Relaxed structures: amorphous La49Zr24Sr21Hf6 oxide

A learned potential made each cell by melting and quenching, and DFT then relaxed it at 0 K.

A cell of the glass, with its volume free (Hf2La20O62Sr8Zr10), relaxed in r2SCAN+rVV10:
102
Lattice="11.7649 0 0 0 11.7649 0 0 0 11.7649" pbc="T T T"
O 7.689 7.936 0.038
La 9.224 9.813 0.176
O 4.457 0.059 0.506
La 10.995 1.366 0.454
La 0.65 7.014 0.512
O 0.6 9.248 0.544
La 2.839 10.17 0.59
O 5.466 5.568 0.721
O 0.739 3.408 0.853
O 10.091 6.888 1.308
O 1.068 0.228 1.359
O 7.188 10.877 1.399
O 3.326 7.751 1.454
La 5.818 8.962 1.501
O 6.428 3.182 1.593
O 9.904 11.236 1.986
O 9.609 2.394 2.116
O 3.397 2.607 2.215
Zr 2.026 4.003 2.349
Sr 10.591 4.629 2.258
O 1.193 6.002 2.538
La 4.934 0.858 2.624
Zr 5.863 5.197 2.64
La 0.108 10.21 2.665
O 8.043 5.058 2.759
O 4.117 10.316 2.781
Hf 7.886 2.977 2.992
O 6.032 7.155 3.142
O 3.79 5.155 3.215
Zr 8.272 11.256 3.206
La 8.649 7.307 3.327
Zr 3.009 7.083 3.387
O 7.144 1.14 3.582
O 1.5 8.496 3.684
O 7.558 9.479 3.794
O 1.019 3.389 3.937
O 10.522 8.632 3.933
O 6.18 3.776 4.172
O 10.393 5.881 4.333
La 11.212 1.547 4.47
O 3.901 0.845 4.747
O 9.137 3.185 4.675
Zr 0.136 7.212 4.682
O 0.612 11.278 4.657
O 9.362 0.057 4.827
La 2.867 10.387 4.831
O 3.865 8.058 4.996
La 4.117 3.37 5.134
O 1.781 6.098 5.149
La 6.071 8.616 5.543
O 7.85 6.573 5.63
Zr 9.049 4.913 5.766
Sr 10.452 9.989 6.025
Sr 7.743 1.682 6.155
O 5.166 10.597 6.169
La 1.073 4.103 6.516
O 0.055 7.913 6.548
O 11.657 2.171 6.566
O 5.489 2.239 6.71
Hf 4.344 0.608 6.803
O 3.931 4.886 6.868
O 2.783 2.12 6.954
O 10.588 5.023 7.027
O 7.997 3.96 7.176
Sr 2.852 6.996 7.165
O 2.661 11.065 7.184
Sr 6.236 5.54 7.524
O 8.607 9.71 7.704
O 5.434 7.95 7.842
O 11.195 10.998 8.079
La 1.15 0.904 8.172
O 8.778 1.24 8.264
La 10.929 6.777 8.48
O 1.083 5.246 8.583
Sr 4.161 3.208 8.744
O 4.886 0.301 8.773
La 3.873 9.882 8.92
Zr 9.337 11.27 8.872
O 8.575 6.454 9.158
La 7.322 8.475 9.216
La 9.064 3.436 9.265
O 2.391 8.092 9.528
O 1.977 2.683 9.664
O 5.501 5.093 9.797
Sr 0.432 9.7 9.879
O 11.067 2.741 10.229
O 7.826 10.562 10.182
O 2.293 11.158 10.231
Zr 0.83 4.176 10.355
O 10.2 8.266 10.372
O 7.476 2.395 10.537
O 11.026 5.622 10.693
O 10.382 11.394 10.697
La 6.174 0.533 10.752
La 4.044 6.675 10.905
O 4.866 2.576 10.973
O 4.896 9.018 10.988
Zr 9.098 6.496 11.261
Zr 6.293 3.924 11.374
O 8.285 4.72 11.376
O 2.181 5.353 11.418
Sr 2.754 1.672 11.706

A cell of the glass, with its volume free (Hf3La18O59Sr8Zr9), relaxed in r2SCAN+rVV10:
97
Lattice="11.6812 0 0 0 11.6812 0 0 0 11.6812" pbc="T T T"
O 2.394 1.235 0.002
O 6.473 4.337 0.135
O 6.009 7.204 0.142
O 11.231 2.175 0.287
O 9.426 4.955 0.423
O 6.959 10.009 0.413
Zr 1.644 6.244 0.621
O 9.078 8.067 0.608
O 1.425 10.401 0.708
O 10.008 10.865 1.038
Zr 10.921 3.929 1.17
O 5.392 1.49 1.523
O 4.03 8.9 1.493
La 7.721 6.133 1.635
O 1.034 7.884 1.623
O 3.353 5.719 1.688
La 0.87 0.856 1.849
Zr 8.426 9.931 1.906
O 0.438 5.314 2.172
La 5.31 10.921 2.287
Sr 7.342 2.637 2.364
Zr 2.245 9.406 2.556
O 2.848 11.27 2.749
O 2.1 2.465 2.804
O 9.904 3.341 2.812
O 6.956 8.409 2.858
O 7.681 11.44 2.946
O 6.538 4.992 3.208
La 11.054 7.211 3.267
La 4.81 6.985 3.354
O 9.5 9.042 3.447
La 2.052 4.468 3.728
O 11.258 0.908 3.831
O 8.872 6.438 3.808
O 0.606 9.364 3.827
O 3.358 8.697 4.145
Sr 3.155 1.102 4.548
O 8.076 2.484 4.645
O 5.177 11.357 4.567
Zr 10.298 2.5 4.651
Zr 7.948 8.13 4.732
O 3.771 5.562 4.837
La 10.524 10.667 4.759
O 0.582 6.412 5.003
O 0.353 3.452 5.116
La 7.686 4.752 5.303
O 6.042 7.797 5.42
Sr 7.332 0.299 5.48
Sr 1.603 8.397 5.826
O 8.498 9.771 5.866
La 4.621 9.669 6.125
O 10.033 1.029 6.31
O 3.636 2.759 6.315
O 9.684 3.766 6.307
O 8.506 7.046 6.447
O 2.737 11.228 6.516
O 11.441 9.8 6.749
La 11.579 5.121 6.751
La 3.967 4.915 6.997
O 6.408 4.515 7.256
O 3.567 7.627 7.295
O 5.826 11.257 7.427
La 0.712 0.037 7.659
La 4.252 1.175 7.776
La 9.611 8.656 7.762
Hf 9.645 2.386 7.864
Sr 6.327 7.053 7.941
O 11.342 7.076 8.125
O 1.827 4.964 8.16
O 11.303 1.895 8.75
O 8.27 1.525 8.995
O 9.385 4.116 8.955
La 2.047 7.266 8.994
O 2.445 0.779 9.109
La 6.979 3.782 9.495
O 5.137 5.393 9.496
O 8.314 7.069 9.504
O 5.971 8.888 9.708
Sr 6.653 11.339 9.708
O 5.43 1.871 9.864
O 8.877 9.826 9.855
O 0.352 10.806 9.886
O 2.942 9.314 9.956
Sr 1.46 2.993 10.072
La 10.298 5.887 10.09
Sr 10.042 0.564 10.623
Hf 2.314 11.112 10.666
O 0.485 7.272 10.81
Hf 7.685 8.479 10.802
O 3.292 6.94 11.034
Zr 4.507 8.79 11.188
O 3.619 3.681 11.286
O 0.527 4.761 11.344
O 4.376 11.09 11.254
Zr 4.753 5.377 11.455
Zr 4.331 1.814 11.592
La 11.262 9.229 11.586

A cell of the glass, with its volume free (Hf2La20O61Sr9Zr9), relaxed in r2SCAN+rVV10:
101
Lattice="11.8508 0 0 0 11.8508 0 0 0 11.8508" pbc="T T T"
Sr 9.448 11.519 0.338
O 9.754 2.181 0.476
Sr 0.04 8.345 0.466
O 9.446 8.983 0.513
O 6.99 11.155 0.614
La 7.722 3.475 0.699
Sr 5.027 9.469 0.769
O 1.572 6.407 0.937
La 2.034 0.396 1.045
O 2.569 2.807 1.042
O 5.81 5 1.002
O 6.009 1.95 1.309
Zr 1.32 4.484 1.412
O 1.612 9.782 1.57
O 8.329 6.635 1.651
O 4.477 7.351 1.701
O 11.448 11.774 1.72
O 4.096 11.244 2.085
Zr 6.251 6.595 2.215
O 6.726 8.654 2.37
La 4.43 3.268 2.513
Zr 8.788 8.822 2.455
O 11.631 4.281 2.659
La 6.486 0.031 2.799
O 8.424 3.855 2.918
O 10.969 8.877 2.866
Sr 10.671 1.981 3.008
O 2.659 4.839 2.999
Sr 2.482 7.609 2.965
Hf 0.37 10.506 3.045
O 1.671 0.347 3.331
La 9.635 5.61 3.422
O 8.444 10.465 3.6
O 8.322 1.215 3.652
O 4.286 1.464 3.903
Hf 3.49 11.422 4.019
O 6.188 6.005 4.064
O 8.835 7.715 4.195
O 1.961 9.905 4.5
O 5.304 10.693 4.672
O 11.05 11.184 4.674
Sr 0.99 4.9 4.884
Sr 6.55 8.62 4.937
O 0.667 7.248 5.019
La 7.648 3.115 5.125
O 4.134 7.504 5.123
Zr 9.063 0.01 5.177
O 5.179 3.68 5.176
O 0.881 2.392 5.453
O 9.065 4.993 5.521
La 10.587 8.667 5.452
Zr 4.759 5.627 5.611
O 9.877 1.984 5.734
O 3.221 0.171 6.018
La 3.272 2.508 6.077
O 7.437 0.75 6.305
La 2.317 8.26 6.32
La 0.97 11.621 6.271
O 2.953 5.045 6.386
O 9.074 10.26 6.439
Zr 11.457 2.677 6.997
O 11.491 4.711 7.06
La 5.354 11.39 7.058
O 0.329 9.516 7.186
O 5.699 5.854 7.337
O 6.505 9.261 7.273
O 7.699 3.544 7.548
O 11.092 0.679 7.671
La 9.323 5.288 7.693
O 10.03 7.72 7.693
O 3.802 9.557 7.86
O 1.448 2.72 8.03
O 4.459 1.927 8.154
La 8.408 1.453 8.426
La 8.351 9.701 8.54
Sr 1.598 5.091 8.649
O 1.652 7.506 8.59
La 5.359 7.824 8.594
O 1.685 11.768 8.716
La 5.655 3.8 8.75
Zr 11.672 8.23 8.806
O 10.292 3.021 8.897
O 6.763 11.549 9.043
Zr 11.619 11.77 9.453
O 7.441 7.72 9.611
La 2.573 2.031 9.823
O 3.65 4.314 9.845
La 2.684 9.903 9.765
O 9.602 11.491 9.77
O 0.196 9.801 10.128
O 6.994 2.491 10.242
O 11.007 7.123 10.332
O 4.222 8.292 10.592
O 0.267 1.306 10.772
Zr 10.734 3.185 10.883
La 5.854 0.632 11.038
O 9.281 4.631 11.045
O 3.525 11.822 10.964
La 8.889 6.95 11.201
O 0.581 4.112 11.278
Sr 3.776 6.099 11.63

A cell of the glass, with its volume free (Hf2La20O62Sr8Zr10), relaxed in r2SCAN+rVV10:
102
Lattice="11.7416 0 0 0 11.7416 0 0 0 11.7416" pbc="T T T"
O 9.26 4.319 0.139
O 11.715 10.588 0.193
La 8.152 11.567 0.299
O 2.431 5.699 0.584
O 0.297 3.589 0.862
Zr 10.877 8.798 0.958
Sr 4.603 1.01 1.185
Zr 10.224 2.832 1.318
O 2.209 0.089 1.395
O 10.536 6.836 1.412
Zr 5.71 9.109 1.425
O 3.722 9.226 1.435
La 8.342 6.063 1.625
O 6.683 4.016 1.721
O 6.338 11.111 1.716
O 3.36 3.023 1.765
O 5.73 7.12 1.835
La 4.491 5.051 2.022
O 0.922 8.791 2.112
O 8.507 1.453 2.178
O 9.275 9.428 2.239
Sr 0.703 5.619 2.399
Zr 2.349 10.315 2.736
O 9.288 4.041 2.866
O 11.127 1.97 3.038
Sr 10.323 11.533 3.05
Hf 7.553 2.904 3.136
La 1.736 1.921 3.181
O 4.058 11.348 3.413
O 6.295 9.265 3.496
O 5.973 1.698 3.57
O 2.748 6.44 3.565
Zr 6.251 11.425 3.783
O 8.108 6.972 3.862
O 1.097 3.948 3.972
O 0.987 11.255 3.97
Zr 8.423 8.924 4.117
La 4.487 7.701 4.256
O 5.053 4.991 4.398
O 8.218 11.107 4.442
Sr 0.766 8.027 4.492
O 2.847 9.23 4.644
O 11.109 6.106 4.803
La 10.713 3.869 5.011
O 10.234 9.195 5.047
O 7.602 3.388 5.107
O 3.058 2.219 5.205
La 2.655 4.75 5.365
La 6.96 5.78 5.575
O 5.791 11.545 5.732
La 3.427 11.353 5.8
La 5.273 2.446 5.996
O 7.45 8.623 6.041
La 11.332 11.142 6.224
O 9.77 2.047 6.644
O 4.881 7.13 6.562
O 1.548 6.64 6.669
La 10.422 7.248 6.739
O 0.689 3.858 6.829
O 8.952 5.18 6.767
O 1.491 0.051 6.944
La 8.005 11.379 6.914
Zr 8.205 3.162 7.226
O 0.211 9.152 7.332
O 6.289 4.319 7.388
Zr 6.011 8.664 7.449
O 7.005 1.55 7.539
O 4.077 1.212 7.605
O 4.316 9.777 7.567
O 3.171 4.273 7.759
La 2.395 8.498 7.866
La 2.053 2.024 8.024
Hf 1.217 5.249 8.207
O 10.009 11.346 8.155
O 6.974 10.076 8.638
O 11.173 6.012 8.682
O 9.28 8.22 8.733
La 4.794 5.479 8.825
O 6.475 7.323 8.872
O 8.561 3.421 9.182
Sr 8.729 5.789 9.175
Sr 10.523 1.937 9.325
O 2.58 6.639 9.331
Sr 5.149 11.739 9.321
La 11.04 9.776 9.536
O 0.671 0.596 9.683
O 0.971 3.807 9.667
Zr 7.797 8.595 10.138
O 2.223 9.791 10.09
O 3.238 1.118 10.74
O 4.945 4.261 10.827
O 6.495 1.134 11.138
La 7.129 3.273 11.083
Sr 11.299 5.513 11.111
O 0.116 7.938 11.082
Zr 1.708 11.489 11.082
O 8.003 6.916 11.184
O 9.296 9.58 11.174
O 6.364 9.508 11.335
La 2.558 3.498 11.352
O 9.709 1.528 11.566
La 2.362 7.848 11.572

A cell of the glass, with its volume free (Hf3La18O59Sr8Zr9), relaxed in r2SCAN+rVV10:
97
Lattice="11.7638 0 0 0 11.7638 0 0 0 11.7638" pbc="T T T"
Zr 4.73 11.525 0.083
Sr 10.765 2.198 0.237
Zr 9.914 10.366 0.315
O 0.752 6.759 0.35
O 11.677 11.359 0.57
Zr 6.404 2.628 0.652
O 8.434 2.766 0.782
O 6.609 7.152 0.825
O 2.822 11.036 0.835
O 5.386 9.704 0.946
Sr 10.254 7.155 1.187
Sr 3.094 8.706 1.241
O 1.617 1.849 1.286
O 4.668 1.565 1.38
O 3.093 4.14 1.441
O 10.701 4.457 1.53
La 4.959 5.642 1.525
O 9.397 9.455 1.986
Zr 1.25 11.73 2.134
O 6.628 4.056 2.191
La 1.122 5.221 2.181
Zr 8.818 4.205 2.269
Hf 3.163 2.524 2.679
O 8.73 6.128 2.935
O 2.733 7.069 2.99
Sr 7.184 8.291 2.952
O 1.432 9.745 3.054
O 11.38 0.513 3.173
O 11.618 7.038 3.329
O 2.533 0.78 3.624
O 5.626 6.466 3.675
O 1.694 3.514 3.815
O 4.444 3.365 3.992
O 8.939 3.398 4.027
Zr 1.401 8.023 4.169
Sr 10.329 10.266 4.158
O 5.431 9.58 4.395
La 6.594 4.6 4.761
La 0.322 1.815 4.941
La 3.774 10.965 4.911
O 8.524 11.543 5.006
La 9.918 6.571 5.066
O 8.585 8.462 5.092
La 4.398 7.434 5.383
O 2.132 6.354 5.535
La 8.498 1.85 5.748
La 3.203 4.098 5.717
O 2.499 9.201 5.7
O 0.238 11.339 5.913
O 0.046 8.201 5.952
La 7.172 10.073 6.081
O 8.293 5.495 6.248
O 6.439 2.752 6.284
O 2.041 2.252 6.475
O 5.032 5.447 6.461
O 10.607 2.37 6.744
O 11.528 5.34 6.95
O 5.769 8.393 6.992
Hf 0.759 9.869 7.04
O 4.877 11.313 6.958
Zr 1.143 6.691 7.327
La 7.345 6.955 7.868
La 3.196 0.993 8.032
O 8.13 1.317 8.144
O 3.131 7.279 8.06
O 2.244 10.58 8.149
O 8.456 9.501 8.202
Sr 0.817 3.475 8.326
Sr 9.523 4.543 8.301
La 6.251 2.819 8.524
O 11.206 10.427 8.517
La 10.556 0.998 8.624
O 3.826 3.263 8.649
La 4.216 9.277 8.552
O 0.417 8.063 8.687
O 6.947 4.836 8.841
O 9.487 6.916 8.945
O 1.639 5.527 9.12
La 4.404 5.597 9.246
Zr 10.097 8.746 9.214
O 1.162 1.27 9.38
La 7.556 11.349 9.622
O 10.667 2.99 9.729
O 5.79 7.571 9.707
O 3.628 0.443 10.318
O 5.587 10.271 10.25
Zr 1.689 7.127 10.437
La 1.394 10.939 10.47
O 2.571 8.945 10.581
O 9.471 0.141 10.794
O 8.284 9.342 10.983
Sr 3.029 2.745 11.148
O 10.927 8.969 11.091
O 6.382 0.968 11.177
O 3.447 6.414 11.236
O 5.401 3.846 11.269
Hf 6.429 8.602 11.285

A cell of the glass, with its volume free (Hf2La20O63Sr9Zr10), relaxed in r2SCAN+rVV10:
104
Lattice="11.9321 0 0 0 11.9321 0 0 0 11.9321" pbc="T T T"
O 10.372 8.966 0.085
La 0.278 4.504 0.153
Zr 11.396 10.734 0.297
O 8.001 7.683 0.487
O 3.531 0.482 0.649
O 8.187 1.495 0.658
O 8.021 10.361 0.712
O 11.084 0.783 0.753
Zr 8.935 5.867 0.87
O 1.162 10.592 1.324
La 3.202 6.348 1.439
O 5.265 7.61 1.418
La 5.917 3.596 1.482
Zr 5.972 9.531 1.491
O 6.03 11.716 1.522
O 10.235 4.303 1.635
Zr 9.136 8.941 1.888
O 1.315 4.695 2.265
O 7.746 5.056 2.325
O 9.988 7.134 2.343
O 10.328 10.467 2.453
Hf 4.334 0.269 2.56
O 4.35 10.036 2.638
La 8.061 0.269 2.69
O 4.475 4.927 2.727
Sr 0.036 0.471 2.893
O 4.421 2.246 2.855
O 7.396 9.093 3.015
O 7.366 2.532 3.07
Zr 9.138 3.517 3.152
O 2.138 7.209 3.326
O 9.943 1.689 3.528
La 11.778 6.072 3.545
Sr 1.837 9.621 3.514
Sr 6.211 6.551 3.582
La 2.602 3.442 3.737
O 2.852 11.879 3.968
O 5.948 0.194 4.051
O 0.917 1.931 4.556
O 10.202 4.461 4.62
Sr 6.057 2.438 5.074
Zr 2.733 6.882 5.261
O 0.328 7.62 5.281
La 5.007 10.431 5.292
O 1.691 5.015 5.36
O 7.233 5.303 5.355
O 3.138 8.876 5.448
O 4.531 6.111 5.52
O 0.708 10.797 5.658
Zr 1.907 0.557 5.786
La 10.76 1.987 5.923
O 8.44 2.643 6.016
O 3.512 2.037 6.06
Sr 10.534 9.157 6.075
Zr 8.83 4.717 6.322
O 9.683 6.613 6.651
O 5.943 8.925 6.692
O 9.865 0.034 7.041
Sr 3.701 4.314 7.045
La 11.903 6.011 7.093
O 3.198 11.386 7.088
O 5.824 11.795 7.137
La 6.43 6.762 7.216
O 0.704 1.306 7.285
O 2.285 6.888 7.336
La 1.949 9.264 7.388
O 10.615 3.904 7.514
O 5.815 2.473 7.623
La 7.876 0.936 7.811
Hf 4.323 1.139 7.834
O 7.805 4.908 8.118
O 11.663 8.703 8.167
O 4.91 5.775 8.637
Sr 11.706 11.443 8.706
La 5.431 9.927 8.784
O 3.402 2.694 8.958
Sr 0.854 2.894 9.063
O 0.641 5.477 9.305
O 7.003 8.126 9.287
O 3.207 8.814 9.457
O 7.346 11.159 9.481
Sr 6.005 3.822 9.617
La 9.421 4.418 9.63
O 4.486 0.224 9.713
La 2.895 6.376 9.687
O 8.331 2.174 9.839
O 1.783 0.541 10.279
La 11.768 7.739 10.449
La 8.49 9.516 10.527
O 10.091 11.523 10.541
O 10.931 2.934 10.689
O 0.553 9.982 10.657
Zr 3.238 1.828 10.937
La 6.1 6.971 11.142
La 6.367 0.407 11.3
Zr 9.72 1.435 11.318
O 2.028 3.319 11.336
O 10.339 5.963 11.257
La 2.728 10.537 11.298
O 7.613 5.045 11.399
O 4.343 5.581 11.439
O 5.549 9.699 11.401
O 5.203 2.458 11.45
O 1.482 6.777 11.715
